Relaxed structures: Fm-3m NaH(100) on I-4 Cu2ZnSnS4(001)

5 cells of NaH(100) on 2 of Cu2ZnSnS4(001), with [031] along [110]; the film is strained by +1.4% and +1.4% in the plane and −0.3% along its normal. The learned potential PET-MAD placed the film on the substrate, for up to three pairs of terminations. DFT then relaxed up to 6 Å on each side of the interface, with the rest of the substrate held and the rest of the film rigid, and the same atoms of each slab alone.

The interface (20 Cu, 40 H, 40 Na, 40 S, 10 Sn and 10 Zn atoms), relaxed in r2SCAN+rVV10:
160
Lattice="5.3958 5.3958 0 -5.3958 5.3958 0 0 0 60.48" pbc="T T F"
Sn -2.011 4.812 7.86
Cu -0.123 2.827 8.779
S 1.45 4.235 8.978
S 3.944 6.588 8.979
S -4.053 4.078 9.079
S -1.204 6.821 9.061
Zn 2.673 2.724 10.15
Zn 2.616 7.963 10.234
Cu 0.039 0.102 10.25
Cu -0.026 5.345 10.312
S 4.023 4.155 11.595
S -3.949 6.685 11.65
S -1.45 4.073 11.665
S 1.371 6.588 11.684
Sn 0.007 2.693 12.992
Cu -2.689 5.389 13.034
Cu 2.738 5.356 13.028
Sn -0.009 8.102 12.975
S -3.968 4.091 14.426
S 1.427 4.091 14.426
S -1.427 6.701 14.426
S 3.968 6.701 14.426
Zn 0 0 15.726
Cu -2.698 2.698 15.726
Cu 2.698 2.698 15.726
Zn 0 5.396 15.726
S 1.305 1.427 17.025
S -1.305 3.968 17.025
S 1.305 6.823 17.025
S -1.305 9.364 17.025
Cu 0 2.698 18.418
Sn -2.698 5.396 18.418
Sn 2.698 5.396 18.418
Cu 0 8.094 18.418
S -1.27 1.393 19.81
S 1.27 4.003 19.81
S -1.27 6.789 19.81
S 1.27 9.399 19.81
Cu 0 0 21.11
Zn -2.698 2.698 21.11
Zn 2.698 2.698 21.11
Cu 0 5.396 21.11
S -1.393 4.125 22.41
S 4.003 4.125 22.41
S -4.003 6.666 22.41
S 1.393 6.666 22.41
Sn 0 2.698 23.802
Cu -2.698 5.396 23.802
Cu 2.698 5.396 23.802
Sn 0 8.094 23.802
S -3.968 4.091 25.195
S 1.427 4.091 25.195
S -1.427 6.701 25.195
S 3.968 6.701 25.195
Zn 0 0 26.494
Cu -2.698 2.698 26.494
Cu 2.698 2.698 26.494
Zn 0 5.396 26.494
S 1.305 1.427 27.794
S -1.305 3.968 27.794
S 1.305 6.823 27.794
S -1.305 9.364 27.794
Cu -0.038 2.663 29.159
Sn -2.77 5.32 29.2
Sn 2.718 5.422 29.191
Cu 0.103 8.202 29.179
S -1.158 6.706 30.394
S 1.326 3.912 30.488
S -1.304 1.442 30.599
S 1.204 9.45 30.739
Zn -2.497 7.897 31.735
Cu 0.004 5.34 31.776
Zn 2.681 8.042 32.03
Cu 5.217 5.44 32.058
S 1.296 1.553 33.175
S 3.842 4.003 33.232
S -1.403 4.16 33.245
S 1.231 6.736 33.284
Sn 1.319 4.191 33.621
Cu -2.461 5.881 34.25
H 1.081 4.382 35.395
Na -0.321 7.702 35.355
H -2.122 6.117 35.803
Na 3.032 6.204 35.757
Na -1.469 3.748 36.03
Na -4.805 5.058 35.977
H -0.284 1.78 36.239
H 1.773 8.385 36.167
Na 1.991 2.572 36.282
H 3.887 4.036 36.34
H -1.329 3.973 38.414
Na 1.765 8.236 38.43
Na -0.354 1.752 38.511
H 1.838 2.831 38.512
H -4.572 5.064 38.473
H 2.853 6.109 38.477
H -0.34 7.125 38.532
Na -1.38 9.34 38.509
Na 0.785 5.043 38.579
Na -2.405 6.048 38.566
H -0.314 1.774 40.886
Na 1.844 2.854 40.886
Na -1.393 3.933 40.886
Na -4.631 5.012 40.886
H 0.765 5.012 40.886
H -2.473 6.091 40.886
Na 2.923 6.091 40.886
Na -0.314 7.17 40.886
H 1.844 8.249 40.886
H -1.393 9.329 40.886
Na -0.314 1.774 43.259
H 1.844 2.854 43.259
H -1.393 3.933 43.259
H -4.631 5.012 43.259
Na 0.765 5.012 43.259
Na -2.473 6.091 43.259
H 2.923 6.091 43.259
H -0.314 7.17 43.259
Na 1.844 8.249 43.259
Na -1.393 9.329 43.259
H -0.314 1.774 45.632
Na 1.844 2.854 45.632
Na -1.393 3.933 45.632
Na -4.631 5.012 45.632
H 0.765 5.012 45.632
H -2.473 6.091 45.632
Na 2.923 6.091 45.632
Na -0.314 7.17 45.632
H 1.844 8.249 45.632
H -1.393 9.329 45.632
Na -0.314 1.774 48.005
H 1.844 2.854 48.005
H -1.393 3.933 48.005
H -4.631 5.012 48.005
Na 0.765 5.012 48.005
Na -2.473 6.091 48.005
H 2.923 6.091 48.005
H -0.314 7.17 48.005
Na 1.844 8.249 48.005
Na -1.393 9.329 48.005
H -0.313 1.781 50.366
Na 1.854 2.86 50.37
Na -1.384 3.939 50.37
Na -4.621 5.018 50.37
H 0.766 5.018 50.366
H -2.471 6.098 50.366
Na 2.933 6.097 50.37
Na -0.305 7.177 50.37
H 1.845 8.256 50.366
H -1.392 9.335 50.366
Na -0.313 1.774 52.73
Na 0.766 5.011 52.73
Na -2.471 6.09 52.73
Na 1.845 8.249 52.73
Na -1.392 9.328 52.73
H 1.842 2.857 52.753
H -1.395 3.936 52.753
H -4.633 5.015 52.753
H 2.921 6.095 52.753
H -0.316 7.174 52.753

The strained slab of Fm-3m NaH(100) alone (40 H and 40 Na atoms), relaxed in r2SCAN+rVV10:
80
Lattice="5.3958 5.3958 0 -5.3958 5.3958 0 0 0 30.24" pbc="T T F"
H -0.317 1.763 6.823
Na 1.841 2.835 6.84
Na -1.393 3.915 6.84
Na -4.634 4.991 6.84
H 0.757 5.002 6.817
H -2.477 6.078 6.827
Na 2.921 6.075 6.838
Na -0.322 7.15 6.837
H 1.839 8.242 6.823
H -1.396 9.315 6.822
Na -0.322 1.755 9.203
H 1.836 2.843 9.201
H -1.402 3.917 9.204
H -4.645 4.999 9.207
Na 0.754 4.991 9.2
Na -2.484 6.067 9.203
H 2.914 6.079 9.2
H -0.323 7.154 9.205
Na 1.834 8.224 9.201
Na -1.402 9.306 9.204
H -0.324 1.755 11.555
Na 1.834 2.834 11.555
Na -1.404 3.914 11.555
Na -4.641 4.993 11.555
H 0.755 4.993 11.555
H -2.483 6.072 11.555
Na 2.913 6.072 11.555
Na -0.324 7.151 11.555
H 1.834 8.23 11.555
H -1.404 9.309 11.555
Na -0.324 1.755 13.928
H 1.834 2.834 13.928
H -1.404 3.914 13.928
H -4.641 4.993 13.928
Na 0.755 4.993 13.928
Na -2.483 6.072 13.928
H 2.913 6.072 13.928
H -0.324 7.151 13.928
Na 1.834 8.23 13.928
Na -1.404 9.309 13.928
H -0.324 1.755 16.301
Na 1.834 2.834 16.301
Na -1.404 3.914 16.301
Na -4.641 4.993 16.301
H 0.755 4.993 16.301
H -2.483 6.072 16.301
Na 2.913 6.072 16.301
Na -0.324 7.151 16.301
H 1.834 8.23 16.301
H -1.404 9.309 16.301
Na -0.324 1.755 18.674
H 1.834 2.834 18.674
H -1.404 3.914 18.674
H -4.641 4.993 18.674
Na 0.755 4.993 18.674
Na -2.483 6.072 18.674
H 2.913 6.072 18.674
H -0.324 7.151 18.674
Na 1.834 8.23 18.674
Na -1.404 9.309 18.674
H -0.323 1.762 21.035
Na 1.843 2.841 21.04
Na -1.394 3.92 21.04
Na -4.631 4.999 21.04
H 0.756 4.999 21.035
H -2.482 6.078 21.035
Na 2.923 6.078 21.04
Na -0.315 7.157 21.04
H 1.835 8.237 21.035
H -1.403 9.316 21.035
Na -0.323 1.755 23.4
H 1.832 2.838 23.423
H -1.405 3.917 23.423
H -4.643 4.996 23.423
Na 0.756 4.992 23.4
Na -2.482 6.071 23.4
H 2.911 6.075 23.423
H -0.326 7.155 23.423
Na 1.835 8.229 23.4
Na -1.403 9.309 23.4

The interface (20 Cu, 40 H, 40 Na, 40 S, 10 Sn and 10 Zn atoms), relaxed in r2SCAN+rVV10:
160
Lattice="5.3958 5.3958 0 -5.3958 5.3958 0 0 0 57.6" pbc="T T F"
Cu 2.668 2.717 6.613
Zn 0.033 10.752 6.785
S -1.291 3.991 7.173
S 1.276 6.786 7.168
S 1.306 1.464 7.568
S -1.312 9.31 7.564
Cu -0.228 2.874 8.786
Sn -2.445 5.202 8.76
Sn 2.458 5.595 8.751
Cu 0.237 7.917 8.782
S -1.304 1.371 10.157
S 1.247 4.002 10.154
S -1.238 6.794 10.16
S 1.303 9.428 10.153
Zn 2.698 2.699 11.434
Cu 5.391 5.397 11.446
Zn -2.701 2.701 11.463
Cu 0.001 5.392 11.477
S -1.393 4.125 12.753
S 4.003 4.125 12.753
S -4.003 6.666 12.753
S 1.393 6.666 12.753
Sn 0 2.698 14.146
Cu -2.698 5.396 14.146
Cu 2.698 5.396 14.146
Sn 0 8.094 14.146
S -3.968 4.091 15.538
S 1.427 4.091 15.538
S -1.427 6.701 15.538
S 3.968 6.701 15.538
Zn 0 0 16.838
Cu -2.698 2.698 16.838
Cu 2.698 2.698 16.838
Zn 0 5.396 16.838
S 1.305 1.427 18.138
S -1.305 3.968 18.138
S 1.305 6.823 18.138
S -1.305 9.364 18.138
Cu 0 2.698 19.53
Sn -2.698 5.396 19.53
Sn 2.698 5.396 19.53
Cu 0 8.094 19.53
S -1.27 1.393 20.923
S 1.27 4.003 20.923
S -1.27 6.789 20.923
S 1.27 9.399 20.923
Cu 0 0 22.222
Zn -2.698 2.698 22.222
Zn 2.698 2.698 22.222
Cu 0 5.396 22.222
S -1.393 4.125 23.522
S 4.003 4.125 23.522
S -4.003 6.666 23.522
S 1.393 6.666 23.522
Sn 0 2.698 24.915
Cu -2.698 5.396 24.915
Cu 2.698 5.396 24.915
Sn 0 8.094 24.915
S -3.968 4.091 26.307
S 1.427 4.091 26.307
S -1.427 6.701 26.307
S 3.968 6.701 26.307
Zn -0.006 5.388 27.61
Zn 5.392 5.394 27.597
Cu -2.674 8.114 27.596
Cu 2.692 8.088 27.607
S 1.254 1.507 28.864
S -1.35 3.996 28.906
S 1.322 6.798 28.907
S -1.25 9.326 28.91
Cu 0.02 2.821 30.316
Sn 2.752 5.384 30.27
Sn -2.771 5.475 30.255
Cu 0.011 8.01 30.343
S -1.21 1.368 31.642
S 1.543 3.888 31.726
S -1.296 6.698 31.704
S 1.257 9.423 31.657
Cu -0.428 4.694 32.181
Zn -2.406 3.011 32.747
H -0.983 3.807 33.411
Na -2.505 8.186 33.853
Na 1.523 5.968 34.108
Na -0.586 1.421 34.346
H 2.451 7.985 34.27
Na 0.358 9.312 34.331
Na -1.914 5.46 34.484
H 3.604 4.867 34.565
H -3.906 6.246 34.588
H -0.484 7.182 34.637
H -0.689 1.803 36.733
H -1.707 4.936 36.745
Na 3.614 4.913 36.787
H 1.491 6.002 36.783
Na -3.909 6.114 36.835
Na -0.621 7.186 36.823
Na 2.569 8.187 36.766
H 0.483 9.327 36.804
H 2.546 2.82 36.887
Na 0.436 3.892 36.889
Na -0.658 1.741 39.193
H -2.816 2.821 39.193
Na 2.579 2.821 39.193
H 0.421 3.9 39.193
Na -1.737 4.979 39.193
H 3.659 4.979 39.193
H -3.896 6.058 39.193
Na 1.5 6.058 39.193
H -0.658 7.137 39.193
Na 0.421 9.295 39.193
H -0.658 1.741 41.566
Na -2.816 2.821 41.566
H 2.579 2.821 41.566
Na 0.421 3.9 41.566
H -1.737 4.979 41.566
Na 3.659 4.979 41.566
Na -3.896 6.058 41.566
H 1.5 6.058 41.566
Na -0.658 7.137 41.566
H 0.421 9.295 41.566
Na -0.658 1.741 43.939
H -2.816 2.821 43.939
Na 2.579 2.821 43.939
H 0.421 3.9 43.939
Na -1.737 4.979 43.939
H 3.659 4.979 43.939
H -3.896 6.058 43.939
Na 1.5 6.058 43.939
H -0.658 7.137 43.939
Na 0.421 9.295 43.939
H -0.658 1.741 46.312
Na -2.816 2.821 46.312
H 2.579 2.821 46.312
Na 0.421 3.9 46.312
H -1.737 4.979 46.312
Na 3.659 4.979 46.312
Na -3.896 6.058 46.312
H 1.5 6.058 46.312
Na -0.658 7.137 46.312
H 0.421 9.295 46.312
Na -0.652 1.751 48.678
H -2.81 2.822 48.673
Na 2.586 2.83 48.678
H 0.428 3.901 48.673
Na -1.731 4.988 48.678
H 3.665 4.98 48.673
H -3.889 6.059 48.673
Na 1.507 6.068 48.678
H -0.651 7.138 48.673
Na 0.428 9.305 48.678
Na -2.817 2.822 51.037
Na 0.42 3.901 51.037
Na 3.658 4.98 51.037
Na -3.896 6.059 51.037
Na -0.659 7.138 51.037
H -0.654 1.739 51.06
H 2.583 2.818 51.06
H -1.734 4.977 51.06
H 1.504 6.056 51.06
H 0.425 9.293 51.06
